Relaxed structures: Cmcm CaTi2O4(001) on P-6m2 WC(10-10)

6 cells of CaTi2O4(001) on 11 of WC(10-10), with [100] along [1-211]; the film is strained by +2.1% and −0.8% in the plane and −0.4% along its normal. The learned potential PET-MAD placed the film on the substrate, for up to three pairs of terminations. DFT then relaxed up to 6 Å on each side of the interface, with the rest of the substrate held and the rest of the film rigid, and the same atoms of each slab alone.

The interface (55 C, 18 Ca, 72 O, 36 Ti and 55 W atoms), relaxed in r2SCAN+rVV10:
236
Lattice="2.8329 8.7147 0 -8.4986 5.8098 0 0 0 40.32" pbc="T T F"
W -2.835 2.905 7.258
W -0.002 2.905 7.258
W -5.668 5.809 7.258
W -2.835 5.809 7.258
W -0.002 5.809 7.258
W -5.668 8.714 7.258
W -2.835 8.714 7.258
W -0.002 8.714 7.258
W 2.831 8.714 7.258
W -5.668 11.619 7.258
W -2.835 11.619 7.258
C -1.42 1.452 7.984
C -4.253 4.357 7.984
C -1.42 4.357 7.984
C 1.413 4.357 7.984
C -7.086 7.262 7.984
C -4.253 7.262 7.984
C -1.42 7.262 7.984
C 1.413 7.262 7.984
C -4.253 10.167 7.984
C -1.42 10.167 7.984
C -4.253 13.072 7.984
W -0.002 1.453 9.689
W -5.667 4.357 9.689
W -2.834 4.357 9.689
W -0.002 4.357 9.689
W -5.667 7.262 9.689
W -2.834 7.262 9.689
W -0.001 7.262 9.689
W -5.667 10.167 9.689
W -2.834 10.167 9.689
W -0.001 10.167 9.689
W -5.667 13.072 9.689
C -1.421 2.905 10.545
C -7.087 5.81 10.545
C -4.254 5.81 10.545
C -1.421 5.81 10.545
C 1.411 5.81 10.545
C -7.087 8.715 10.545
C -4.254 8.715 10.545
C -1.421 8.715 10.545
C 1.411 8.715 10.545
C -4.254 11.62 10.545
C -1.421 11.62 10.545
W 0 0 12.219
W -2.833 2.905 12.219
W 0 2.905 12.219
W -5.666 5.81 12.219
W -2.833 5.81 12.219
W 0 5.81 12.219
W -5.666 8.715 12.219
W -2.833 8.715 12.219
W 0 8.715 12.219
W -5.666 11.62 12.219
W -2.833 11.62 12.219
C -1.416 1.452 13.057
C -4.249 4.357 13.057
C -1.416 4.357 13.057
C 1.416 4.357 13.057
C -7.082 7.262 13.057
C -4.249 7.262 13.057
C -1.416 7.262 13.057
C 1.416 7.262 13.057
C -4.249 10.167 13.057
C -1.416 10.167 13.057
C -4.249 13.072 13.057
W 0.004 1.458 14.732
W -5.669 4.353 14.75
W -2.834 4.354 14.72
W 0.001 4.355 14.746
W -5.669 7.262 14.738
W -2.831 7.264 14.726
W -0.002 7.259 14.738
W -5.669 10.163 14.731
W -2.834 10.171 14.738
W -0.004 10.169 14.727
W -5.665 13.069 14.726
C 1.417 8.707 15.537
C -1.405 2.909 15.56
C -7.067 5.811 15.597
C -4.261 5.809 15.554
C -1.391 5.809 15.581
C 1.399 5.806 15.568
C -7.094 8.713 15.598
C -4.247 8.711 15.556
C -1.417 8.719 15.585
C -4.233 11.621 15.586
C -1.438 11.614 15.579
W -2.83 2.906 17.224
W -2.834 5.805 17.203
W -2.846 8.721 17.235
W 2.824 8.712 17.208
W -5.668 11.618 17.224
W -0.028 2.912 17.312
W -5.667 5.802 17.289
W -0.015 5.807 17.312
W -5.652 8.706 17.256
W 0 8.685 17.258
W -2.856 11.627 17.334
C -1.468 1.442 17.75
C -4.202 4.373 17.923
C -4.167 7.273 17.934
C 1.478 7.287 17.903
C -7.055 10.17 17.945
C -4.33 10.152 17.868
C -1.516 4.346 17.955
C -1.396 10.151 18.022
C -7.062 7.237 18.087
C -1.46 7.26 18.082
C -4.343 13.089 18.061
Ti -2.823 7.149 19.744
O 0.051 3.117 19.773
O 0.797 6.058 19.839
O -3.164 9.029 19.84
O -2.433 11.839 19.808
Ti -5.943 12.982 19.803
Ti -3.446 4.275 19.854
O 2.06 9.087 19.882
Ti -6.719 10.139 19.941
O -4.399 5.984 19.988
Ti -1.481 10.11 20.04
Ti -7.549 7.172 20.075
O -2.724 2.468 20.832
O -1.837 5.447 20.866
O -6.015 8.344 20.908
O -5.125 11.227 20.859
O -7 5.365 20.983
O -0.769 8.366 20.976
Ti -0.988 3.517 21.318
Ti -0.155 6.469 21.349
Ti -4.288 9.336 21.392
Ti 0.964 9.374 21.382
Ti -3.338 12.292 21.381
Ti -5.297 6.46 21.477
O 0.687 4.594 21.824
O 1.635 7.48 21.793
O -0.182 1.73 21.922
O -4.506 4.49 21.902
O -3.527 7.527 21.851
O -2.61 10.425 21.894
Ca -2.854 5.69 23.125
Ca -6.176 11.519 23.122
Ca -3.776 2.782 23.211
Ca -8.064 5.688 23.184
Ca -7.123 8.638 23.198
Ca -1.887 8.603 23.165
O -1.622 3.721 23.279
O -5.926 6.638 23.344
O -0.688 6.613 23.3
O -4.93 9.538 23.279
O 0.301 9.54 23.301
O -4.016 12.426 23.318
O -0.135 1.665 24.661
O -4.384 4.57 24.661
O 0.809 4.57 24.661
O -3.44 7.475 24.661
O 1.754 7.475 24.661
O -2.496 10.38 24.661
Ti -1.015 3.526 25.09
Ti -5.264 6.431 25.09
Ti -0.071 6.431 25.09
Ti -4.32 9.336 25.09
Ti 0.874 9.336 25.09
Ti -3.376 12.241 25.09
O -2.666 2.43 25.729
O -6.915 5.335 25.729
O -1.722 5.335 25.729
O -5.971 8.24 25.729
O -0.777 8.24 25.729
O -5.027 11.145 25.729
Ti -3.373 4.242 26.374
Ti -7.622 7.147 26.374
Ti -2.428 7.147 26.374
Ti -6.678 10.052 26.374
Ti -1.484 10.052 26.374
Ti -5.734 12.957 26.374
O 0.002 3.201 26.803
O -4.248 6.106 26.803
O 0.946 6.106 26.803
O -3.304 9.011 26.803
O 1.89 9.011 26.803
O -2.359 11.916 26.803
Ca -1.547 2.078 28.229
O -2.768 4.066 28.229
Ca -5.796 4.983 28.229
Ca -0.602 4.983 28.229
O -7.017 6.971 28.229
O -1.823 6.971 28.229
Ca -4.852 7.888 28.229
Ca 0.342 7.888 28.229
O -6.073 9.876 28.229
O -0.879 9.876 28.229
Ca -3.907 10.793 28.229
O -5.129 12.781 28.229
O 0.011 3.209 29.648
O -4.238 6.114 29.648
O 0.956 6.114 29.648
O -3.294 9.018 29.648
O 1.9 9.019 29.648
O -2.35 11.923 29.648
Ti -3.377 4.251 30.045
Ti -7.627 7.156 30.045
Ti -2.433 7.156 30.045
Ti -6.682 10.061 30.045
Ti -1.489 10.061 30.045
Ti -5.738 12.966 30.045
O -2.667 2.429 30.678
O -6.916 5.334 30.678
O -1.723 5.334 30.678
O -5.972 8.239 30.678
O -0.778 8.239 30.678
O -5.027 11.144 30.678
Ti -1.032 3.517 31.383
Ti -5.282 6.422 31.383
Ti -0.088 6.422 31.383
Ti -4.337 9.326 31.383
Ti 0.856 9.327 31.383
Ti -3.393 12.232 31.383
O -0.14 1.649 31.83
O -4.39 4.554 31.83
O 0.804 4.554 31.83
O -3.446 7.458 31.83
O 1.748 7.459 31.83
O -2.501 10.363 31.83
Ca -3.675 2.745 33.047
Ca -7.924 5.649 33.047
Ca -2.73 5.65 33.047
Ca -6.98 8.554 33.047
Ca -1.786 8.554 33.047
Ca -6.035 11.459 33.047
O -1.724 3.725 33.07
O -5.973 6.63 33.07
O -0.779 6.63 33.07
O -5.029 9.535 33.07
O 0.165 9.535 33.07
O -4.084 12.44 33.07

The strained slab of Cmcm CaTi2O4(001) alone (18 Ca, 72 O and 36 Ti atoms), relaxed in r2SCAN+rVV10:
126
Lattice="2.8329 8.7147 0 -8.4986 5.8098 0 0 0 26.88" pbc="T T F"
O 0.076 3.177 6.773
O -4.173 6.082 6.773
O 1.02 6.082 6.773
O -3.229 8.987 6.773
O 1.964 8.987 6.773
O -2.285 11.892 6.773
Ti -3.557 4.285 7.335
Ti -7.806 7.19 7.335
Ti -2.612 7.19 7.335
Ti -6.862 10.095 7.335
Ti -1.668 10.095 7.335
Ti -5.917 12.999 7.336
O -2.762 2.443 7.807
O -7.011 5.348 7.806
O -1.818 5.348 7.807
O -6.067 8.253 7.806
O -0.874 8.253 7.807
O -5.123 11.157 7.806
Ti -1.119 3.531 8.382
Ti -5.367 6.436 8.381
Ti -0.174 6.436 8.381
Ti -4.424 9.341 8.381
Ti 0.77 9.341 8.381
Ti -3.479 12.246 8.382
O -0.208 1.66 8.943
O -4.457 4.565 8.944
O 0.736 4.564 8.943
O -3.513 7.469 8.943
O 1.681 7.469 8.943
O -2.569 10.374 8.943
Ca -3.816 2.773 10.316
O -1.667 3.703 10.28
Ca -8.066 5.678 10.316
Ca -2.872 5.678 10.316
O -5.917 6.608 10.28
O -0.723 6.608 10.28
Ca -7.121 8.582 10.316
Ca -1.928 8.583 10.316
O -4.972 9.513 10.28
O 0.221 9.513 10.28
Ca -6.177 11.487 10.316
O -4.028 12.418 10.28
O -0.182 1.653 11.7
O -4.431 4.558 11.7
O 0.763 4.558 11.7
O -3.487 7.463 11.7
O 1.707 7.463 11.7
O -2.542 10.368 11.7
Ti -1.062 3.515 12.129
Ti -5.311 6.42 12.129
Ti -0.118 6.42 12.129
Ti -4.367 9.324 12.129
Ti 0.827 9.324 12.129
Ti -3.423 12.229 12.129
O -2.713 2.419 12.768
O -6.962 5.324 12.768
O -1.768 5.324 12.768
O -6.018 8.229 12.768
O -0.824 8.229 12.768
O -5.073 11.133 12.768
Ti -3.42 4.23 13.413
Ti -7.669 7.135 13.413
Ti -2.475 7.135 13.413
Ti -6.725 10.04 13.413
Ti -1.531 10.04 13.413
Ti -5.78 12.945 13.413
O -0.045 3.189 13.842
O -4.295 6.094 13.842
O 0.899 6.094 13.842
O -3.35 8.999 13.842
O 1.843 8.999 13.842
O -2.406 11.904 13.842
Ca -1.593 2.066 15.269
O -2.815 4.054 15.268
Ca -5.843 4.971 15.269
Ca -0.649 4.971 15.269
O -7.064 6.96 15.268
O -1.87 6.96 15.268
Ca -4.899 7.876 15.269
Ca 0.295 7.876 15.269
O -6.12 9.864 15.268
O -0.926 9.864 15.268
Ca -3.954 10.781 15.269
O -5.175 12.769 15.268
O -0.036 3.197 16.687
O -4.285 6.102 16.687
O 0.909 6.102 16.687
O -3.341 9.007 16.687
O 1.853 9.007 16.687
O -2.396 11.912 16.687
Ti -3.424 4.239 17.084
Ti -7.674 7.144 17.084
Ti -2.48 7.144 17.084
Ti -6.729 10.049 17.084
Ti -1.536 10.049 17.084
Ti -5.785 12.954 17.084
O -2.714 2.418 17.717
O -6.963 5.323 17.717
O -1.769 5.323 17.717
O -6.019 8.227 17.717
O -0.825 8.227 17.717
O -5.074 11.133 17.717
Ti -1.079 3.505 18.422
Ti -5.329 6.41 18.422
Ti -0.135 6.41 18.422
Ti -4.384 9.315 18.422
Ti 0.809 9.315 18.422
Ti -3.44 12.22 18.422
O -0.187 1.637 18.869
O -4.437 4.542 18.869
O 0.757 4.542 18.869
O -3.492 7.447 18.869
O 1.701 7.447 18.869
O -2.548 10.352 18.869
Ca -3.721 2.733 20.086
O -1.771 3.713 20.109
Ca -7.971 5.638 20.086
Ca -2.777 5.638 20.086
O -6.02 6.618 20.109
O -0.826 6.618 20.109
Ca -7.026 8.543 20.086
Ca -1.833 8.543 20.086
O -5.076 9.523 20.109
O 0.118 9.523 20.109
Ca -6.082 11.448 20.086
O -4.131 12.428 20.109

The interface (55 C, 18 Ca, 72 O, 36 Ti and 55 W atoms), relaxed in r2SCAN+rVV10:
236
Lattice="2.8329 8.7147 0 -8.4986 5.8098 0 0 0 40.32" pbc="T T F"
W -2.835 2.905 6.785
W -0.002 2.905 6.785
W -5.668 5.809 6.785
W -2.835 5.809 6.785
W -0.002 5.809 6.785
W -5.668 8.714 6.785
W -2.835 8.714 6.785
W -0.002 8.714 6.785
W 2.831 8.714 6.785
W -5.668 11.619 6.785
W -2.835 11.619 6.785
C -1.42 1.452 7.511
C -4.253 4.357 7.511
C -1.42 4.357 7.511
C 1.413 4.357 7.511
C -7.086 7.262 7.511
C -4.253 7.262 7.511
C -1.42 7.262 7.511
C 1.413 7.262 7.511
C -4.253 10.167 7.511
C -1.42 10.167 7.511
C -4.253 13.072 7.511
W -0.002 1.453 9.216
W -5.667 4.357 9.216
W -2.834 4.357 9.216
W -0.002 4.357 9.216
W -5.667 7.262 9.216
W -2.834 7.262 9.216
W -0.001 7.262 9.216
W -5.667 10.167 9.216
W -2.834 10.167 9.216
W -0.001 10.167 9.216
W -5.667 13.072 9.216
C -1.421 2.905 10.072
C -7.087 5.81 10.072
C -4.254 5.81 10.072
C -1.421 5.81 10.072
C 1.411 5.81 10.072
C -7.087 8.715 10.072
C -4.254 8.715 10.072
C -1.421 8.715 10.072
C 1.411 8.715 10.072
C -4.254 11.62 10.072
C -1.421 11.62 10.072
W 0 0 11.746
W -2.833 2.905 11.746
W 0 2.905 11.746
W -5.666 5.81 11.746
W -2.833 5.81 11.746
W 0 5.81 11.746
W -5.666 8.715 11.746
W -2.833 8.715 11.746
W 0 8.715 11.746
W -5.666 11.62 11.746
W -2.833 11.62 11.746
C -1.416 1.452 12.585
C -4.249 4.357 12.585
C -1.416 4.357 12.585
C 1.416 4.357 12.585
C -7.082 7.262 12.585
C -4.249 7.262 12.585
C -1.416 7.262 12.585
C 1.416 7.262 12.585
C -4.249 10.167 12.585
C -1.416 10.167 12.585
C -4.249 13.072 12.585
W -0.001 1.454 14.26
W -5.664 4.361 14.261
W -2.835 4.36 14.269
W 0.001 4.36 14.259
W -5.663 7.266 14.268
W -2.836 7.265 14.263
W 0.003 7.266 14.264
W -5.666 10.17 14.271
W -2.833 10.169 14.258
W 0.002 10.17 14.271
W -5.669 13.074 14.266
C -4.24 2.909 15.104
C -1.426 2.907 15.104
C -7.081 5.815 15.079
C -4.249 5.812 15.119
C -1.421 5.815 15.081
C 1.422 5.812 15.113
C -7.072 8.72 15.092
C -4.258 8.718 15.118
C -1.41 8.721 15.084
C 1.412 8.717 15.121
C -4.258 11.622 15.091
W -2.829 2.904 16.836
W 0.004 2.922 16.752
W -8.487 5.824 16.781
W -5.67 5.818 16.793
W -2.829 5.814 16.801
W -0.011 5.818 16.769
W -5.656 8.72 16.835
W -2.818 8.735 16.765
W 0.007 8.724 16.817
W -5.665 11.617 16.823
W -2.841 11.63 16.752
C -1.413 4.39 17.432
C -7.091 7.268 17.384
C -1.428 7.279 17.357
C -1.427 10.161 17.437
C -4.261 13.098 17.371
C 1.386 4.342 17.5
C -4.217 10.196 17.529
C -1.378 1.466 17.608
C -4.289 4.336 17.566
C 1.395 7.244 17.613
C -4.237 7.255 17.634
Ca 0.145 2.55 19.822
Ca -4.12 5.481 19.85
Ca 1.154 5.463 19.83
Ca -3.282 8.396 19.847
Ca -2.13 11.256 19.799
Ca 1.931 8.399 19.851
O -3.047 3.539 20.349
O -7.38 6.436 20.372
O -2.171 6.48 20.361
O -6.367 9.316 20.358
O -1.228 9.312 20.376
O -5.435 12.286 20.353
O -1.427 1.433 21.492
O -5.658 4.33 21.468
O -0.462 4.337 21.466
O -4.736 7.237 21.493
O 0.467 7.235 21.48
O -3.779 10.154 21.483
Ti -2.283 3.302 21.895
Ti -6.559 6.2 21.889
Ti -1.351 6.208 21.87
Ti -5.614 9.11 21.916
Ti -0.428 9.106 21.908
Ti -4.636 12.019 21.873
O -2.927 5.096 22.723
O -7.183 7.997 22.737
O -1.989 7.992 22.745
O -6.23 10.916 22.72
O -1.038 10.912 22.727
O -5.291 13.801 22.736
Ti -0.408 1.123 23.211
Ti -4.658 4.036 23.211
Ti 0.537 4.04 23.21
Ti -3.714 6.933 23.212
Ti 1.478 6.937 23.212
Ti -2.768 9.846 23.21
O -1.209 2.976 23.664
O -5.467 5.872 23.665
O -0.27 5.879 23.661
O -4.517 8.781 23.668
O 0.673 8.776 23.669
O -3.57 11.693 23.663
O 0.208 0.938 25.051
O -4.041 3.843 25.051
O 1.153 3.843 25.051
Ca -1.876 4.76 25.052
O -3.097 6.748 25.051
O 2.097 6.748 25.051
Ca -6.125 7.665 25.052
Ca -0.931 7.665 25.052
O -2.152 9.653 25.051
Ca -5.181 10.57 25.052
Ca 0.013 10.57 25.052
Ca -4.236 13.475 25.052
O -1.272 2.978 26.478
O -5.521 5.883 26.478
O -0.327 5.883 26.478
O -4.577 8.788 26.478
O 0.617 8.788 26.478
O -3.632 11.693 26.478
Ti -0.398 1.112 26.907
Ti -4.648 4.017 26.907
Ti 0.546 4.017 26.907
Ti -3.703 6.922 26.907
Ti 1.49 6.922 26.907
Ti -2.759 9.826 26.907
O -2.993 5.112 27.548
O -7.243 8.017 27.548
O -2.049 8.017 27.548
O -6.298 10.922 27.548
O -1.105 10.922 27.548
O -5.354 13.827 27.548
Ti -2.289 3.303 28.191
Ti -6.538 6.208 28.191
Ti -1.344 6.208 28.191
Ti -5.594 9.113 28.191
Ti -0.4 9.113 28.191
Ti -4.649 12.018 28.191
O -1.408 1.442 28.619
O -5.657 4.346 28.619
O -0.464 4.346 28.619
O -4.713 7.251 28.619
O 0.481 7.251 28.619
O -3.769 10.156 28.619
Ca 0.164 2.557 29.996
O -2.882 3.486 30.038
Ca -4.086 5.462 29.996
Ca 1.108 5.462 29.996
O -7.132 6.39 30.038
O -1.938 6.39 30.038
Ca -3.142 8.367 29.996
Ca 2.052 8.367 29.996
O -6.187 9.295 30.038
O -0.994 9.295 30.038
Ca -2.197 11.271 29.996
O -5.243 12.2 30.038
O -1.441 1.448 31.367
O -5.69 4.353 31.367
O -0.496 4.353 31.367
O -4.746 7.258 31.367
O 0.448 7.258 31.367
O -3.801 10.163 31.367
Ti -2.333 3.319 31.94
Ti -6.583 6.223 31.94
Ti -1.389 6.223 31.94
Ti -5.638 9.128 31.94
Ti -0.445 9.128 31.94
Ti -4.694 12.033 31.94
O -3.079 5.149 32.484
O -7.329 8.054 32.484
O -2.135 8.054 32.484
O -6.384 10.959 32.484
O -1.191 10.959 32.484
O -5.44 13.864 32.484
Ti -0.555 1.176 32.965
Ti -4.804 4.081 32.965
Ti 0.39 4.081 32.965
Ti -3.86 6.986 32.965
Ti 1.334 6.986 32.965
Ti -2.916 9.891 32.965
O -1.163 2.973 33.549
O -5.413 5.878 33.549
O -0.219 5.878 33.549
O -4.468 8.783 33.549
O 0.725 8.783 33.549
O -3.524 11.688 33.549

The strained slab of Cmcm CaTi2O4(001) alone (18 Ca, 72 O and 36 Ti atoms), relaxed in r2SCAN+rVV10:
126
Lattice="2.8329 8.7147 0 -8.4986 5.8098 0 0 0 26.88" pbc="T T F"
Ca 0.19 2.576 6.729
Ca -4.059 5.481 6.729
Ca 1.134 5.481 6.729
Ca -3.115 8.386 6.729
Ca 2.078 8.386 6.728
Ca -2.17 11.291 6.728
O -3.029 3.55 6.782
O -7.28 6.455 6.783
O -2.085 6.456 6.782
O -6.335 9.36 6.782
O -1.141 9.36 6.782
O -5.391 12.266 6.783
O -1.434 1.469 7.999
O -5.683 4.374 7.998
O -0.489 4.374 7.999
O -4.739 7.279 7.998
O 0.455 7.279 7.999
O -3.795 10.184 7.999
Ti -2.336 3.337 8.454
Ti -6.585 6.242 8.454
Ti -1.391 6.242 8.454
Ti -5.641 9.147 8.454
Ti -0.447 9.147 8.454
Ti -4.696 12.053 8.454
O -3.005 5.149 9.179
O -7.255 8.054 9.179
O -2.061 8.055 9.179
O -6.31 10.96 9.179
O -1.117 10.959 9.179
O -5.366 13.864 9.179
Ti -0.419 1.165 9.783
Ti -4.668 4.07 9.783
Ti 0.526 4.07 9.783
Ti -3.724 6.975 9.783
Ti 1.47 6.975 9.783
Ti -2.78 9.88 9.783
O -1.272 3.022 10.184
O -5.522 5.927 10.184
O -0.328 5.927 10.184
O -4.577 8.832 10.184
O 0.616 8.832 10.184
O -3.633 11.737 10.184
O 0.187 0.976 11.611
O -4.062 3.881 11.611
O 1.131 3.881 11.611
Ca -1.897 4.797 11.611
O -3.118 6.785 11.611
O 2.075 6.786 11.611
Ca -6.146 7.702 11.611
Ca -0.953 7.702 11.611
O -2.174 9.69 11.611
Ca -5.202 10.607 11.611
Ca -0.008 10.607 11.611
Ca -4.258 13.512 11.611
O -1.293 3.016 13.037
O -5.542 5.921 13.037
O -0.349 5.921 13.037
O -4.598 8.826 13.037
O 0.596 8.826 13.037
O -3.654 11.731 13.037
Ti -0.42 1.149 13.466
Ti -4.669 4.054 13.466
Ti 0.525 4.054 13.466
Ti -3.724 6.959 13.466
Ti 1.469 6.959 13.466
Ti -2.78 9.864 13.466
O -3.015 5.149 14.107
O -7.264 8.055 14.107
O -2.07 8.055 14.107
O -6.32 10.959 14.107
O -1.126 10.959 14.107
O -5.375 13.864 14.107
Ti -2.31 3.34 14.751
Ti -6.559 6.245 14.751
Ti -1.366 6.245 14.751
Ti -5.615 9.15 14.751
Ti -0.421 9.15 14.751
Ti -4.671 12.055 14.751
O -1.429 1.479 15.179
O -5.679 4.384 15.179
O -0.485 4.384 15.179
O -4.734 7.289 15.179
O 0.459 7.289 15.179
O -3.79 10.194 15.179
Ca 0.142 2.594 16.556
O -2.904 3.523 16.598
Ca -4.107 5.499 16.556
Ca 1.087 5.499 16.556
O -7.153 6.428 16.598
O -1.959 6.428 16.598
Ca -3.163 8.404 16.556
Ca 2.031 8.404 16.556
O -6.209 9.333 16.598
O -1.015 9.333 16.598
Ca -2.219 11.309 16.556
O -5.264 12.238 16.598
O -1.462 1.485 17.927
O -5.711 4.39 17.927
O -0.518 4.39 17.927
O -4.767 7.295 17.927
O 0.427 7.295 17.927
O -3.823 10.2 17.927
Ti -2.355 3.356 18.5
Ti -6.604 6.261 18.5
Ti -1.41 6.261 18.5
Ti -5.66 9.166 18.5
Ti -0.466 9.166 18.5
Ti -4.715 12.071 18.5
O -3.101 5.187 19.044
O -7.35 8.092 19.044
O -2.156 8.092 19.044
O -6.406 10.997 19.044
O -1.212 10.997 19.044
O -5.461 13.902 19.044
Ti -0.576 1.214 19.525
Ti -4.825 4.119 19.525
Ti 0.368 4.119 19.525
Ti -3.881 7.024 19.525
Ti 1.313 7.024 19.525
Ti -2.937 9.929 19.525
O -1.185 3.011 20.109
O -5.434 5.916 20.109
O -0.24 5.916 20.109
O -4.49 8.82 20.109
O 0.704 8.821 20.109
O -3.545 11.725 20.109
